Relaxed surfaces of PbVO3Cl (Pnma)

Miller indices refer to the conventional cell with roughly a = 10.0 Å, b = 5.3 Å, c = 7.2 Å. A slab's termination, or an adsorbate's site, needn't be the most stable one. Unless it was free, the lattice is the bulk crystal's, which may come from another functional.

A (001) slab (8 Cl, 24 O, 8 Pb and 8 V atoms), relaxed in r2SCAN+rVV10 with the first 22 atoms held:
48
Lattice="5.2468 0 0 0 10.026 0 0 0 28.4812" pbc="T T F"
Pb 1.312 3.266 11.722
O 0.032 9.13 11.67
O 2.592 9.13 11.67
V 3.935 0.287 11.982
Cl 1.312 6.065 12.085
Cl 3.935 3.961 12.849
V 1.312 9.738 12.952
Pb 3.935 6.76 13.213
O 2.655 0.896 13.265
O 5.215 0.896 13.265
O 1.312 8.618 14.108
O 1.312 3.605 14.373
O 2.655 5.909 15.216
O 5.215 5.909 15.216
Pb 3.935 1.747 15.269
V 1.312 4.726 15.529
Cl 3.935 8.973 15.632
Cl 1.312 1.052 16.396
V 3.935 5.3 16.499
O 0.032 4.117 16.812
O 2.592 4.117 16.812
Pb 1.312 8.279 16.759
O 1.312 3.778 7.259
O 0.048 6.078 8.402
O 2.576 6.078 8.402
Cl 3.935 9.122 8.477
Pb 3.935 2.032 8.58
V 1.312 4.687 8.566
Cl 1.312 1.095 9.283
V 3.935 5.507 9.383
Pb 1.312 8.221 9.593
O 2.659 4.018 9.654
O 5.211 4.018 9.654
O 3.935 6.466 10.685
O 3.935 1.457 10.846
O 3.935 6.47 17.635
O 3.935 1.453 17.796
O 2.659 9.031 18.827
O 5.211 9.031 18.827
Pb 1.312 3.208 18.889
V 3.935 0.494 19.098
Cl 1.312 6.108 19.198
Pb 3.935 7.045 19.901
V 1.312 9.699 19.915
Cl 3.935 4.109 20.005
O 0.048 1.065 20.079
O 2.576 1.065 20.079
O 1.312 8.791 21.222

A (001) slab (12 Cl, 36 O, 12 Pb and 12 V atoms), relaxed in r2SCAN+rVV10 with the first 30 atoms held:
72
Lattice="5.2468 0 0 0 10.026 0 0 0 35.5746" pbc="T T F"
O 2.655 0.896 13.265
O 5.215 0.896 13.265
O 1.312 8.618 14.108
O 1.312 3.605 14.373
O 2.655 5.909 15.216
O 5.215 5.909 15.216
Pb 3.935 1.747 15.269
V 1.312 4.726 15.529
Cl 3.935 8.973 15.632
Cl 1.312 1.052 16.396
V 3.935 5.3 16.499
O 0.032 4.117 16.812
O 2.592 4.117 16.812
Pb 1.312 8.279 16.759
O 3.935 6.421 17.655
O 3.935 1.408 17.92
Pb 1.312 3.266 18.815
O 0.032 9.13 18.763
O 2.592 9.13 18.763
V 3.935 0.287 19.075
Cl 1.312 6.065 19.179
Cl 3.935 3.961 19.943
V 1.312 9.738 20.046
Pb 3.935 6.76 20.306
O 2.655 0.896 20.358
O 5.215 0.896 20.358
O 1.312 8.618 21.201
O 1.312 3.605 21.467
O 2.655 5.909 22.31
O 5.215 5.909 22.31
O 1.312 3.798 7.244
O 0.048 6.098 8.387
O 2.575 6.098 8.387
Cl 3.935 9.13 8.459
Pb 3.935 2.038 8.584
V 1.312 4.706 8.55
Cl 1.312 1.108 9.278
V 3.935 5.525 9.367
O 2.659 4.038 9.64
O 5.211 4.038 9.64
Pb 1.312 8.235 9.572
O 3.935 6.482 10.671
O 3.935 1.457 10.845
Pb 1.312 3.309 11.703
O 0.028 9.148 11.663
O 2.596 9.148 11.663
V 3.935 0.28 11.979
Cl 1.312 6.087 12.048
Cl 3.935 3.967 12.859
V 1.312 9.743 12.955
Pb 3.935 6.763 13.207
Pb 3.935 1.75 22.368
V 1.312 4.73 22.62
Cl 3.935 8.98 22.715
Cl 1.312 1.074 23.527
V 3.935 5.293 23.596
O 0.028 4.135 23.912
O 2.596 4.135 23.912
Pb 1.312 8.322 23.872
O 3.935 6.47 24.73
O 3.935 1.469 24.904
O 2.659 9.051 25.934
O 5.211 9.051 25.934
Pb 1.312 3.222 26.002
V 3.935 0.512 26.207
Cl 1.312 6.121 26.297
Pb 3.935 7.051 26.99
V 1.312 9.719 27.024
Cl 3.935 4.117 27.116
O 0.048 1.085 27.188
O 2.575 1.085 27.188
O 1.312 8.811 28.33
